Relaxed structures from a DFT study of interstitial H in amorphous In-Ga-Zn oxide (In:Ga:Zn = 5:1:6)

They can include metastable forms and reference structures, such as a clean host or a free molecule. Learned potentials proposed many of the starting structures, and made any amorphous part.

A periodic cell (Ga6HIn30O90Zn36, charge -1), relaxed in r2SCAN:
163
Lattice="12.7451 0 0 0 12.7451 0 0 0 12.7451" pbc="T T T"
In 6.161 6.55 0.045
O 9.017 12.508 0.14
O 6.758 4.468 0.155
Ga 2.982 5.131 0.155
O 1.178 11.54 0.237
O 10.602 6.273 0.321
O 3.742 3.474 0.527
O 4.78 10.991 0.505
O 4.138 6.464 0.595
O 9.423 8.984 0.7
O 1.291 1.713 0.844
Zn 8.565 3.981 0.829
Zn 11.365 9.255 0.781
O 1.421 5.686 1.027
Zn 12.491 2.865 1.07
Zn 2.994 11.658 1.05
Zn 12.459 12.558 1.08
Zn 9.008 10.917 1.318
O 11.057 11.123 1.311
In 5.767 3.022 1.378
In 9.146 6.995 1.621
O 2.58 9.445 1.551
In 9.423 1.273 1.82
O 7.112 7.092 1.826
Zn 3.257 7.586 1.848
In 5.633 9.572 1.935
O 11.532 1.252 2.065
O 7.696 2.518 2.111
In 2.656 2.305 2.227
O 9.095 4.943 2.394
O 12.222 8.707 2.482
O 7.639 10.03 2.488
O 12.279 3.874 2.819
O 2.974 12.667 2.764
O 4.646 2.116 2.875
O 2.868 4.249 3.062
O 4.784 8.027 3.137
O 9.115 12.307 3.117
In 1.099 5.37 3.231
In 1.29 9.429 3.194
O 0.435 11.427 3.17
O 5.922 4.627 3.389
O 2.014 7.31 3.387
In 11.076 11.421 3.419
Zn 10.638 4.867 3.546
Zn 6.205 6.626 3.49
O 9.658 7.467 3.6
O 5.257 10.947 3.566
In 4.865 0.259 3.674
O 9.703 2.36 3.909
In 7.862 3.653 3.861
Zn 7.321 11.384 3.862
Ga 1.545 12.659 3.931
O 1.343 1.782 3.967
Ga 11.378 8.059 3.952
Zn 8.43 8.98 4.008
In 11.858 2.115 4.071
O 11.971 6.206 4.118
Ga 4.271 4.337 4.272
O 6.833 0.379 4.502
O 10.358 9.798 4.509
Zn 9.174 0.73 4.816
O 11.226 0.168 4.903
O 7.269 7.498 4.935
In 3.477 7.787 4.882
O 2.456 9.753 4.913
O 9.142 4.782 5.199
Zn 4.314 10.546 5.247
O 4.287 5.917 5.342
O 1.484 4.947 5.433
Zn 8.935 6.652 5.441
O 12.475 8.465 5.495
O 7.678 10.2 5.504
O 6.97 2.817 5.691
O 3.879 3.179 5.688
O 1.414 12.329 5.717
O 4.317 12.513 5.776
In 1.761 2.876 5.905
O 12.448 2.571 6.075
In 0.103 6.416 6.063
Zn 6.594 8.604 6.335
O 4.667 8.944 6.282
In 6.283 0.757 6.449
Zn 12.34 12.499 6.391
In 10.796 9.458 6.544
O 1.964 7.427 6.578
O 8.711 0.294 6.672
Zn 8.403 3.8 6.696
O 10.082 7.534 6.728
In 1.364 9.476 6.833
Zn 5.628 3.609 6.878
Ga 8.189 11.226 6.918
Ga 2.817 12.474 6.901
In 3.024 5.632 7.07
O 12.379 10.623 7.229
O 2.285 1.381 7.595
Zn 11.699 3.508 7.581
O 11.944 5.432 7.612
O 2.777 10.82 7.723
O 6.615 11.752 7.697
O 9.773 3.016 7.826
O 5.293 1.792 7.92
H 7.245 4.043 7.893
O 9.513 10.465 7.898
O 4.563 4.613 8.118
O 11.859 0.33 8.168
O 1.904 4.156 8.182
In 9.921 1.007 8.268
O 6.463 8.66 8.307
Zn 4.442 8.797 8.27
In 10.418 6.414 8.513
In 3.473 2.784 8.733
O 8.399 6.006 8.66
O 3.511 7.149 8.83
Zn 0.73 1.272 8.938
Zn 12.348 11.34 9.111
O 0.882 9.06 9.155
Zn 8.597 4.076 9.258
O 12.275 2.828 9.376
In 6.408 10.802 9.513
Zn 6.064 1.548 9.649
In 7.265 7.355 9.711
Zn 9.615 9.727 9.717
Zn 2.438 10.563 9.711
Zn 4.277 5.584 9.8
O 1.253 12.162 9.847
O 4.498 10.118 9.851
O 10.445 7.896 9.978
In 0.952 4.207 10.182
In 1.941 7.473 10.155
O 9.7 0.924 10.309
O 7.543 2.769 10.251
O 10.145 4.65 10.326
O 2.043 2.278 10.409
O 4.787 2.912 10.408
O 0.272 6.248 10.455
Zn 12.111 8.822 10.46
O 7.851 9.632 10.458
O 11.134 10.688 10.506
O 6.487 12.628 10.594
O 5.899 5.977 10.665
Zn 6.294 4.034 11.039
O 2.733 5.301 11.034
In 10.979 2.733 11.117
Zn 9.771 6.256 11.326
O 2.62 9.103 11.314
Zn 10.6 12.274 11.562
In 1.366 0.525 11.686
In 8.02 1.214 11.683
O 8.058 7.052 11.688
Zn 3.629 2.243 11.78
Zn 4.449 9.579 11.79
O 12 0.849 11.904
O 12.472 3.934 12.134
O 3.426 0.375 12.201
O 12.634 8.409 12.309
Zn 7.916 8.963 12.273
Zn 5.307 12.596 12.261
In 12.561 6.124 12.533
O 6.201 1.487 12.743
O 9.506 2.555 12.704
O 5.964 8.721 12.66
Zn 1.382 9.605 12.732

A periodic cell (Ga6HIn30O90Zn36, charge -1), relaxed in HSE06:
163
Lattice="12.7451 0 0 0 12.7451 0 0 0 12.7451" pbc="T T T"
O 6.229 1.475 0.002
In 6.158 6.54 0.039
O 9.026 12.51 0.134
O 6.742 4.454 0.164
Ga 2.987 5.124 0.17
O 1.181 11.551 0.242
O 10.622 6.33 0.302
O 3.754 3.47 0.542
O 4.776 10.991 0.5
O 4.144 6.453 0.601
O 9.404 8.981 0.695
O 1.323 1.731 0.841
Zn 8.551 3.967 0.832
Zn 11.352 9.227 0.807
O 1.422 5.683 1.036
Zn 2.998 11.686 1.046
Zn 12.513 2.86 1.081
Zn 12.43 12.549 1.058
Zn 9.014 10.917 1.315
O 11.056 11.106 1.338
In 5.774 2.99 1.371
O 2.574 9.431 1.545
In 9.158 6.988 1.616
In 9.429 1.272 1.823
O 7.133 7.056 1.798
Zn 3.266 7.581 1.855
In 5.625 9.592 1.935
O 11.534 1.248 2.069
O 7.698 2.519 2.127
In 2.667 2.31 2.236
O 9.116 4.944 2.375
O 12.244 8.692 2.498
O 7.626 10.044 2.482
O 12.298 3.868 2.831
O 2.974 12.662 2.779
O 4.651 2.086 2.851
O 2.869 4.242 3.079
O 4.786 8.041 3.131
O 9.12 12.323 3.125
In 1.108 5.368 3.234
In 1.304 9.427 3.182
O 0.435 11.409 3.192
O 5.924 4.632 3.427
O 2.023 7.301 3.399
In 11.079 11.433 3.424
Zn 10.646 4.848 3.54
Zn 6.211 6.635 3.466
O 9.673 7.481 3.582
O 5.246 10.953 3.564
In 4.854 0.255 3.693
O 9.719 2.372 3.904
In 7.856 3.651 3.865
Zn 7.315 11.387 3.867
Ga 1.536 12.659 3.923
O 1.342 1.78 3.96
Ga 11.392 8.049 3.959
Zn 8.438 8.994 3.995
In 11.865 2.116 4.07
O 11.981 6.195 4.12
Ga 4.269 4.354 4.291
O 6.808 0.368 4.518
O 10.377 9.806 4.498
Zn 9.194 0.744 4.819
O 11.242 0.177 4.895
O 7.268 7.521 4.903
In 3.478 7.786 4.886
O 2.438 9.732 4.917
O 9.121 4.782 5.184
Zn 4.297 10.542 5.246
O 1.495 4.942 5.442
O 4.268 5.926 5.361
Zn 8.923 6.653 5.392
O 12.443 8.429 5.532
O 7.693 10.215 5.507
O 6.98 2.797 5.688
O 3.868 3.183 5.687
O 1.421 12.354 5.71
O 4.313 12.508 5.786
In 1.765 2.87 5.883
O 12.458 2.607 6.063
In 0.124 6.4 6.054
Zn 6.601 8.611 6.322
O 4.669 8.943 6.279
Zn 12.348 12.492 6.386
In 6.279 0.756 6.454
In 10.787 9.471 6.525
O 1.962 7.423 6.588
O 8.737 0.302 6.681
Zn 8.406 3.788 6.69
O 9.983 7.593 6.716
In 1.357 9.464 6.836
Zn 5.649 3.604 6.906
Ga 8.203 11.243 6.915
Ga 2.81 12.483 6.9
In 3.016 5.625 7.079
O 12.38 10.615 7.206
O 2.286 1.392 7.591
Zn 11.71 3.53 7.593
O 11.893 5.47 7.581
O 2.749 10.828 7.714
O 6.639 11.761 7.709
O 9.777 3.02 7.829
O 5.289 1.785 7.916
H 7.229 4.081 7.875
O 9.524 10.474 7.881
O 4.541 4.605 8.123
O 11.863 0.338 8.159
O 1.899 4.177 8.212
In 9.94 1.022 8.268
O 6.475 8.601 8.304
Zn 4.47 8.764 8.274
In 10.382 6.478 8.446
In 3.462 2.789 8.728
O 8.422 5.967 8.696
O 3.495 7.142 8.846
Zn 0.729 1.285 8.946
O 0.865 9.064 9.148
Zn 12.357 11.341 9.094
Zn 8.639 4.043 9.29
O 12.275 2.845 9.391
In 6.413 10.817 9.519
Zn 6.053 1.547 9.652
In 7.241 7.298 9.697
Zn 9.603 9.732 9.699
Zn 2.443 10.572 9.699
Zn 4.247 5.569 9.813
O 4.521 10.11 9.837
O 10.447 7.896 9.95
O 1.251 12.168 9.856
In 1.924 7.498 10.138
In 0.96 4.204 10.206
O 9.704 0.943 10.299
O 7.531 2.757 10.255
O 2.03 2.269 10.407
O 4.765 2.895 10.402
O 10.133 4.605 10.407
O 0.306 6.25 10.482
Zn 12.094 8.837 10.474
O 7.848 9.664 10.452
O 11.128 10.695 10.481
O 6.487 12.629 10.594
O 5.881 5.956 10.669
In 10.989 2.743 11.143
Zn 6.275 4.01 11.051
O 2.732 5.258 11.06
Zn 9.783 6.272 11.305
O 2.618 9.115 11.29
Zn 10.594 12.287 11.532
O 8.043 7.046 11.649
In 1.368 0.52 11.691
In 8.03 1.212 11.68
Zn 3.595 2.259 11.782
Zn 4.451 9.576 11.784
O 12.008 0.845 11.909
O 12.483 3.937 12.146
O 3.425 0.381 12.197
O 12.635 8.425 12.312
Zn 7.901 8.943 12.251
Zn 5.305 12.605 12.256
In 12.573 6.125 12.54
O 9.505 2.535 12.722
O 5.951 8.711 12.678
Zn 1.391 9.613 12.723

A periodic cell (Ga6HIn30O90Zn36, charge -1), relaxed in r2SCAN:
163
Lattice="12.7451 0 0 0 12.7451 0 0 0 12.7451" pbc="T T T"
O 6.218 1.621 0.037
O 9.539 2.635 0.036
O 6.795 4.531 0.199
Ga 2.983 5.159 0.161
O 8.988 12.554 0.214
O 10.585 6.345 0.327
O 1.196 11.52 0.272
O 3.773 3.521 0.508
O 4.152 6.503 0.54
O 4.821 11.02 0.486
O 9.378 8.962 0.604
O 1.282 1.753 0.839
Zn 11.331 9.258 0.754
Zn 8.59 4.045 0.895
O 1.419 5.739 1.012
Zn 3.016 11.607 1.066
Zn 12.473 12.545 1.127
Zn 12.497 2.891 1.151
Zn 8.969 10.898 1.274
O 11.016 11.123 1.292
In 5.788 3.117 1.48
O 2.596 9.454 1.517
In 9.146 7.046 1.656
O 7.106 7.112 1.738
In 9.42 1.302 1.848
Zn 3.277 7.603 1.821
In 5.662 9.561 1.911
O 11.537 1.263 2.099
In 2.643 2.339 2.196
O 7.722 2.584 2.184
O 9.108 5.017 2.445
O 12.202 8.788 2.49
O 7.642 10.056 2.481
O 4.588 2.124 2.846
O 2.893 12.641 2.754
O 12.29 3.905 2.86
O 2.863 4.303 3.004
O 4.795 8.016 3.125
O 0.395 11.451 3.148
O 9.085 12.315 3.128
In 1.102 5.415 3.217
In 1.306 9.473 3.16
O 5.913 4.593 3.357
Zn 6.2 6.591 3.388
O 2.014 7.347 3.352
In 11.042 11.396 3.421
O 5.222 10.937 3.521
In 4.75 0.244 3.623
Zn 10.677 4.908 3.58
O 9.674 7.534 3.609
Zn 7.268 11.471 3.824
O 9.732 2.38 3.937
In 7.932 3.706 3.944
Ga 1.488 12.675 3.947
O 1.349 1.805 3.969
Ga 11.397 8.113 3.969
Zn 8.399 8.991 4.005
In 11.876 2.134 4.1
O 12.011 6.272 4.101
Ga 4.241 4.364 4.226
O 6.644 0.499 4.407
O 10.327 9.822 4.575
Zn 9.274 0.727 4.757
O 11.245 0.166 4.905
O 7.279 7.328 4.867
In 3.447 7.785 4.866
O 2.446 9.759 4.904
O 9.348 4.817 5.174
Zn 4.34 10.495 5.226
O 4.282 5.916 5.322
O 1.506 4.946 5.42
Zn 8.998 6.669 5.425
O 7.429 10.055 5.381
O 12.474 8.478 5.53
O 3.884 3.148 5.601
O 1.347 12.333 5.728
O 4.248 12.454 5.753
In 1.767 2.88 5.902
O 7.166 3.106 5.893
O 12.466 2.559 6.104
In 0.108 6.408 6.07
Zn 6.5 8.347 6.244
O 8.358 12.656 6.218
O 4.641 8.898 6.298
In 6.172 0.574 6.416
Zn 12.279 12.545 6.468
O 1.967 7.424 6.572
In 10.811 9.42 6.598
Zn 5.536 3.552 6.72
Zn 8.656 3.979 6.789
O 10.098 7.477 6.784
In 1.344 9.479 6.844
Ga 7.966 10.88 6.886
Ga 2.763 12.445 6.893
H 8.793 0.29 7.049
In 3.05 5.651 7.073
O 12.349 10.641 7.282
O 2.322 1.385 7.574
Zn 11.746 3.47 7.632
O 12.009 5.402 7.623
O 2.757 10.811 7.727
O 6.481 11.586 7.694
O 5.342 1.78 7.843
O 9.379 10.312 7.825
O 9.834 3.072 7.981
O 4.638 4.585 8.056
O 1.963 4.164 8.193
O 6.555 8.38 8.226
O 11.991 0.396 8.275
O 8.357 5.506 8.286
Zn 4.559 8.755 8.3
In 9.958 0.963 8.511
In 10.421 6.303 8.534
In 3.504 2.759 8.711
O 3.56 7.104 8.834
Zn 0.816 1.299 9.004
O 0.9 9.03 9.126
Zn 12.405 11.388 9.163
In 7.193 6.846 9.4
O 12.286 2.862 9.47
Zn 8.887 3.928 9.52
Zn 6.143 1.615 9.56
Zn 9.596 9.777 9.688
Zn 2.481 10.541 9.702
In 6.421 10.97 9.654
Zn 4.224 5.465 9.784
O 4.58 10.075 9.826
O 10.425 7.948 9.876
O 1.347 12.139 9.903
In 1.968 7.475 10.13
In 0.966 4.236 10.184
O 7.572 2.805 10.266
O 10.255 4.987 10.315
O 2.063 2.27 10.4
O 4.796 2.882 10.374
Zn 12.112 8.844 10.408
O 0.297 6.271 10.46
O 11.16 10.703 10.505
O 6.446 0.048 10.646
O 9.813 1.05 10.563
O 5.862 5.799 10.639
O 8.011 10.192 10.629
O 2.724 5.279 11.036
Zn 6.266 3.915 11.179
In 11.116 2.631 11.281
Zn 9.809 6.589 11.339
O 7.969 7.157 11.346
O 2.635 9.122 11.285
In 1.414 0.493 11.732
In 8.033 1.264 11.748
Zn 10.595 12.218 11.661
Zn 3.637 2.275 11.781
Zn 4.456 9.6 11.781
O 12.062 0.761 11.989
Zn 7.883 9.004 12.099
O 12.491 3.952 12.2
O 3.447 0.429 12.292
O 12.609 8.428 12.28
Zn 5.327 12.704 12.355
In 12.542 6.14 12.52
O 5.966 8.738 12.622
In 6.173 6.59 12.68
Zn 1.371 9.602 12.698

A periodic cell (Ga6HIn30O90Zn36, charge -1), relaxed in HSE06:
163
Lattice="12.7451 0 0 0 12.7451 0 0 0 12.7451" pbc="T T T"
O 6.249 1.623 0.045
O 9.554 2.632 0.051
O 6.781 4.523 0.207
Ga 2.986 5.153 0.17
O 9.002 12.566 0.214
O 10.606 6.399 0.314
O 1.204 11.528 0.277
O 3.785 3.522 0.518
O 4.152 6.496 0.543
O 4.824 11.026 0.48
O 9.364 8.966 0.608
O 1.306 1.776 0.83
Zn 11.322 9.236 0.779
Zn 8.576 4.035 0.897
O 1.415 5.726 1.014
Zn 3.023 11.625 1.067
Zn 12.456 12.528 1.122
Zn 12.511 2.889 1.163
Zn 8.976 10.907 1.283
O 11.015 11.108 1.331
In 5.795 3.104 1.487
O 2.594 9.449 1.517
In 9.158 7.042 1.653
O 7.129 7.08 1.715
Zn 3.289 7.604 1.828
In 9.429 1.307 1.857
In 5.652 9.585 1.913
O 11.541 1.261 2.106
In 2.648 2.344 2.198
O 7.729 2.59 2.201
O 9.132 5.019 2.426
O 12.228 8.768 2.502
O 7.627 10.07 2.479
O 4.585 2.088 2.811
O 2.89 12.625 2.774
O 12.306 3.901 2.874
O 2.855 4.293 3.014
O 4.801 8.03 3.12
O 9.084 12.327 3.134
In 1.109 5.414 3.218
In 1.315 9.472 3.151
O 0.389 11.437 3.166
O 5.901 4.594 3.352
Zn 6.208 6.598 3.367
O 2.027 7.337 3.356
In 11.041 11.404 3.438
O 5.211 10.945 3.52
In 4.731 0.241 3.642
Zn 10.691 4.906 3.578
O 9.693 7.547 3.593
Zn 7.257 11.477 3.833
O 9.743 2.384 3.935
In 7.944 3.723 3.941
Ga 1.474 12.673 3.945
O 1.347 1.801 3.96
Ga 11.413 8.108 3.976
Zn 8.398 8.995 3.992
In 11.877 2.135 4.103
O 12.032 6.269 4.104
Ga 4.238 4.38 4.227
O 6.603 0.49 4.439
O 10.35 9.821 4.575
Zn 9.281 0.732 4.764
O 7.289 7.341 4.841
O 11.248 0.174 4.904
In 3.441 7.777 4.87
O 2.422 9.737 4.907
O 9.362 4.827 5.154
Zn 4.313 10.483 5.214
O 4.267 5.918 5.331
O 1.52 4.942 5.431
Zn 9.004 6.674 5.405
O 7.442 10.056 5.383
O 3.876 3.145 5.581
O 12.46 8.449 5.559
O 1.338 12.355 5.726
O 4.227 12.435 5.766
In 1.772 2.874 5.875
O 7.174 3.178 5.868
O 12.48 2.589 6.09
In 0.122 6.393 6.067
Zn 6.497 8.343 6.228
O 8.337 12.659 6.211
O 4.635 8.89 6.286
In 6.141 0.512 6.439
Zn 12.27 12.54 6.475
O 1.967 7.415 6.579
In 10.809 9.41 6.594
Zn 5.529 3.53 6.703
Zn 8.674 3.989 6.778
O 10.057 7.495 6.791
In 1.332 9.462 6.849
Ga 7.984 10.886 6.878
Ga 2.739 12.444 6.896
H 8.763 0.293 7.038
In 3.045 5.641 7.077
O 12.345 10.629 7.27
O 2.33 1.395 7.57
Zn 11.753 3.482 7.641
O 11.985 5.425 7.606
O 2.725 10.809 7.721
O 6.489 11.55 7.699
O 5.357 1.77 7.831
O 9.383 10.298 7.809
O 9.844 3.079 7.977
O 4.624 4.567 8.05
O 1.972 4.178 8.224
O 6.54 8.303 8.207
O 11.982 0.412 8.274
O 8.354 5.507 8.285
Zn 4.58 8.73 8.303
In 9.929 0.962 8.508
In 10.403 6.318 8.521
In 3.5 2.758 8.71
O 3.543 7.096 8.845
Zn 0.811 1.31 9.004
O 0.892 9.028 9.126
Zn 12.4 11.407 9.15
In 7.184 6.811 9.403
O 12.294 2.884 9.49
Zn 8.908 3.931 9.514
Zn 6.166 1.636 9.555
Zn 9.585 9.787 9.678
Zn 2.475 10.543 9.694
In 6.422 10.995 9.666
Zn 4.211 5.457 9.783
O 4.601 10.075 9.82
O 10.429 7.961 9.86
O 1.343 12.142 9.913
In 1.96 7.492 10.118
In 0.979 4.234 10.201
O 7.583 2.821 10.283
O 10.249 5.033 10.294
O 2.059 2.262 10.401
O 4.79 2.864 10.364
Zn 12.099 8.862 10.419
O 0.336 6.268 10.489
O 11.15 10.718 10.487
O 6.46 0.061 10.645
O 9.826 1.084 10.566
O 5.851 5.789 10.643
O 7.986 10.166 10.614
O 2.732 5.237 11.054
Zn 6.252 3.904 11.189
In 11.142 2.61 11.297
Zn 9.813 6.618 11.328
O 7.953 7.145 11.334
O 2.638 9.124 11.269
Zn 10.59 12.236 11.636
In 1.422 0.487 11.737
In 8.052 1.281 11.755
Zn 3.615 2.292 11.781
Zn 4.463 9.6 11.775
O 12.076 0.752 11.996
Zn 7.867 8.985 12.097
O 12.475 3.954 12.208
O 3.45 0.436 12.288
O 12.612 8.444 12.283
Zn 5.33 12.725 12.35
In 12.55 6.14 12.524
O 5.953 8.726 12.646
In 6.167 6.58 12.681
Zn 1.383 9.607 12.692

A periodic cell (Ga6HIn30O90Zn36, charge -1), relaxed in r2SCAN:
163
Lattice="12.7451 0 0 0 12.7451 0 0 0 12.7451" pbc="T T T"
O 6.237 1.563 0.053
O 6.822 4.463 0.239
Ga 2.967 5.138 0.217
O 9.043 12.531 0.169
O 10.539 6.289 0.269
O 1.157 11.537 0.269
O 3.779 3.495 0.542
O 4.807 10.999 0.49
O 4.138 6.482 0.584
O 9.403 8.913 0.568
O 1.299 1.774 0.811
Zn 11.359 9.208 0.794
Zn 8.629 4.001 0.872
O 1.368 5.684 1.028
Zn 12.5 2.898 1.103
Zn 3.007 11.639 1.054
Zn 12.399 12.536 1.063
Zn 9.003 10.836 1.16
O 11.023 11.076 1.333
In 5.815 3.064 1.487
O 2.599 9.462 1.509
In 9.161 7.017 1.659
O 7.125 7.074 1.742
In 9.418 1.274 1.826
Zn 3.314 7.625 1.846
In 5.691 9.606 1.924
O 11.526 1.264 2.061
In 2.663 2.329 2.207
O 7.76 2.553 2.191
O 9.14 4.979 2.428
O 7.683 10.129 2.438
O 12.258 8.724 2.517
O 12.291 3.898 2.832
O 2.965 12.668 2.759
O 4.619 2.137 2.901
O 2.877 4.306 3.012
O 4.819 8.058 3.145
In 1.107 5.413 3.216
In 1.347 9.464 3.17
O 0.434 11.427 3.176
O 9.142 12.395 3.194
O 5.95 4.618 3.408
Zn 6.232 6.631 3.409
O 2.057 7.342 3.381
In 11.068 11.439 3.428
Zn 10.668 4.897 3.606
O 9.7 7.548 3.611
O 5.283 10.961 3.6
In 4.809 0.275 3.737
Zn 7.351 11.574 3.789
O 1.348 1.811 3.949
In 7.932 3.692 3.949
Ga 1.529 12.683 3.913
O 9.753 2.433 4.001
Ga 11.43 8.089 4.004
Zn 8.51 9.122 3.958
In 11.883 2.148 4.077
O 12.022 6.234 4.122
Ga 4.258 4.363 4.236
O 6.765 0.577 4.46
O 10.425 9.828 4.567
O 7.283 7.591 4.793
O 11.301 0.191 4.904
Zn 9.295 0.768 4.877
In 3.511 7.784 4.899
O 2.484 9.732 4.943
O 9.232 4.92 5.191
Zn 4.324 10.545 5.309
O 1.525 4.931 5.436
O 4.303 5.906 5.356
Zn 8.916 6.778 5.43
O 7.711 10.401 5.36
O 3.865 3.159 5.615
O 12.364 8.367 5.672
O 1.454 12.375 5.7
O 4.347 12.494 5.817
In 1.754 2.863 5.905
O 7.106 3.064 5.929
Zn 6.581 8.811 6.048
O 12.445 2.608 6.089
In 0.13 6.342 6.099
O 4.71 8.912 6.404
Zn 12.391 12.495 6.403
In 6.408 0.813 6.463
O 8.656 0.295 6.624
O 1.985 7.408 6.564
In 10.796 9.51 6.63
Zn 5.484 3.586 6.77
Zn 8.592 4.022 6.792
O 9.673 7.764 6.95
In 1.4 9.436 6.888
Ga 2.836 12.488 6.91
Ga 8.122 11.131 6.997
In 3.044 5.631 7.098
O 12.453 10.637 7.22
O 11.72 5.419 7.497
O 2.274 1.398 7.589
Zn 11.628 3.469 7.606
O 2.773 10.852 7.742
O 7.386 9.372 7.82
O 6.648 11.923 7.801
O 5.274 1.819 7.859
O 9.721 2.893 7.906
H 8.14 8.751 7.852
O 9.703 10.823 7.924
O 4.586 4.574 8.123
O 11.902 0.348 8.177
In 9.894 0.818 8.244
O 1.9 4.18 8.219
O 8.268 5.41 8.276
Zn 4.767 8.461 8.393
In 10.217 6.361 8.51
In 3.445 2.757 8.749
O 3.47 7.026 8.875
Zn 0.73 1.285 8.963
O 0.884 9.029 9.131
Zn 12.417 11.342 9.107
In 6.844 6.777 9.315
O 12.235 2.848 9.403
Zn 8.782 3.848 9.469
Zn 6.012 1.498 9.58
In 6.504 10.908 9.593
Zn 9.647 9.835 9.679
Zn 2.483 10.531 9.672
O 4.719 9.912 9.766
Zn 4.142 5.422 9.872
O 10.383 7.953 9.885
O 1.314 12.16 9.857
O 7.5 2.695 10.226
In 0.908 4.217 10.203
In 1.927 7.485 10.177
O 9.705 0.883 10.304
O 10.186 4.88 10.258
O 1.983 2.263 10.416
O 4.725 2.786 10.419
O 0.246 6.273 10.447
Zn 12.085 8.78 10.431
O 11.243 10.674 10.513
O 8.099 10.248 10.682
O 6.402 12.706 10.665
O 5.756 5.623 10.783
O 2.637 5.25 11.108
In 11.023 2.621 11.158
Zn 6.235 3.786 11.234
O 2.655 9.19 11.248
Zn 9.69 6.462 11.3
O 7.881 7.067 11.287
Zn 10.576 12.209 11.534
In 1.364 0.488 11.702
In 8.009 1.164 11.676
Zn 3.539 2.258 11.824
Zn 4.514 9.57 11.753
O 11.992 0.783 11.916
Zn 7.896 8.902 12.015
O 12.418 3.922 12.14
O 3.409 0.384 12.27
O 12.644 8.401 12.297
Zn 5.298 12.678 12.355
In 12.51 6.108 12.514
O 9.491 2.568 12.664
In 6.172 6.534 12.698
O 5.986 8.712 12.654
Zn 1.385 9.62 12.69

A periodic cell (Ga6HIn30O90Zn36, charge -1), relaxed in HSE06:
163
Lattice="12.7451 0 0 0 12.7451 0 0 0 12.7451" pbc="T T T"
O 6.265 1.536 0.064
O 6.795 4.434 0.25
Ga 2.975 5.115 0.228
O 9.054 12.537 0.157
O 10.579 6.343 0.267
O 1.164 11.545 0.271
O 4.803 10.996 0.488
O 3.789 3.476 0.564
O 4.138 6.459 0.597
O 9.387 8.916 0.575
O 1.327 1.786 0.81
Zn 11.347 9.189 0.806
Zn 8.605 3.982 0.872
O 1.373 5.667 1.035
Zn 12.523 2.899 1.108
Zn 3.011 11.659 1.057
Zn 12.388 12.529 1.054
Zn 9.008 10.84 1.162
O 11.024 11.069 1.351
In 5.822 3.021 1.486
O 2.591 9.448 1.511
In 9.17 7.004 1.647
O 7.145 7.031 1.728
In 9.428 1.269 1.819
Zn 3.321 7.618 1.852
In 5.678 9.627 1.928
O 11.526 1.269 2.055
In 2.673 2.325 2.22
O 7.769 2.544 2.205
O 9.159 4.972 2.404
O 7.667 10.142 2.434
O 12.271 8.711 2.518
O 12.312 3.891 2.843
O 2.968 12.661 2.778
O 4.625 2.105 2.888
O 2.871 4.292 3.03
O 4.82 8.069 3.143
In 1.112 5.408 3.223
In 1.348 9.452 3.163
O 0.436 11.41 3.189
O 9.151 12.404 3.189
O 5.955 4.619 3.44
Zn 6.242 6.641 3.399
O 2.062 7.328 3.388
In 11.073 11.434 3.43
Zn 10.671 4.879 3.596
O 9.709 7.549 3.587
O 5.279 10.97 3.599
In 4.802 0.271 3.765
Zn 7.352 11.58 3.796
O 1.35 1.803 3.946
In 7.934 3.69 3.947
Zn 8.516 9.128 3.941
Ga 1.522 12.676 3.911
O 9.773 2.447 4.001
Ga 11.435 8.074 3.993
In 11.894 2.147 4.071
O 12.027 6.221 4.121
Ga 4.255 4.381 4.244
O 6.753 0.571 4.48
O 10.429 9.824 4.553
O 7.294 7.614 4.777
O 11.323 0.193 4.881
Zn 9.328 0.774 4.868
In 3.502 7.779 4.903
O 2.465 9.712 4.937
O 9.205 4.918 5.172
Zn 4.297 10.543 5.298
O 4.277 5.91 5.372
Zn 8.918 6.781 5.408
O 7.725 10.418 5.369
O 1.524 4.934 5.455
O 3.856 3.162 5.603
O 12.361 8.357 5.654
O 1.454 12.385 5.696
O 4.339 12.484 5.822
In 1.757 2.864 5.887
O 7.102 3.061 5.936
Zn 6.578 8.836 6.019
O 12.457 2.624 6.078
In 0.127 6.346 6.092
O 4.704 8.906 6.383
Zn 12.388 12.476 6.393
In 6.439 0.849 6.468
O 8.712 0.307 6.629
O 1.971 7.41 6.58
In 10.786 9.481 6.607
Zn 5.462 3.583 6.768
Zn 8.583 4.037 6.789
O 9.701 7.73 6.924
In 1.389 9.437 6.879
Ga 2.83 12.497 6.904
Ga 8.133 11.164 6.994
In 3.026 5.633 7.111
O 12.436 10.617 7.195
O 11.73 5.444 7.501
O 2.28 1.409 7.583
Zn 11.656 3.496 7.61
O 2.748 10.857 7.726
O 7.26 9.451 7.827
O 6.706 12.007 7.827
O 5.273 1.823 7.853
O 9.736 2.925 7.898
O 9.683 10.742 7.898
H 7.956 8.805 8
O 4.565 4.576 8.125
O 11.898 0.344 8.163
In 9.92 0.88 8.241
O 1.904 4.188 8.248
O 8.264 5.408 8.281
Zn 4.796 8.466 8.393
In 10.206 6.358 8.497
In 3.441 2.761 8.753
O 3.467 7.036 8.885
Zn 0.73 1.283 8.962
O 0.861 9.045 9.123
Zn 12.418 11.33 9.085
O 12.237 2.854 9.417
In 6.85 6.763 9.351
Zn 8.79 3.856 9.473
Zn 6.02 1.501 9.575
In 6.498 10.925 9.573
Zn 9.634 9.822 9.676
Zn 2.496 10.551 9.663
O 4.716 9.942 9.762
Zn 4.13 5.433 9.881
O 10.384 7.94 9.873
O 1.304 12.16 9.861
In 1.915 7.524 10.138
O 7.505 2.699 10.235
In 0.922 4.206 10.222
O 10.188 4.901 10.248
O 9.714 0.912 10.292
O 1.975 2.245 10.413
O 4.715 2.76 10.415
Zn 12.067 8.793 10.442
O 0.305 6.271 10.477
O 11.225 10.682 10.489
O 8.062 10.197 10.654
O 6.419 12.705 10.663
O 5.75 5.615 10.793
O 2.656 5.166 11.129
In 11.042 2.616 11.174
Zn 6.215 3.773 11.235
O 2.653 9.19 11.232
Zn 9.713 6.479 11.299
O 7.881 7.033 11.322
Zn 10.578 12.226 11.508
In 1.371 0.48 11.703
In 8.018 1.168 11.671
Zn 4.519 9.567 11.747
Zn 3.516 2.268 11.826
O 12.005 0.782 11.914
Zn 7.872 8.88 12.021
O 12.415 3.927 12.142
O 3.41 0.383 12.261
O 12.645 8.418 12.295
Zn 5.298 12.676 12.338
In 12.536 6.115 12.519
O 9.497 2.562 12.661
In 6.164 6.513 12.711
O 5.966 8.693 12.681
Zn 1.397 9.624 12.684
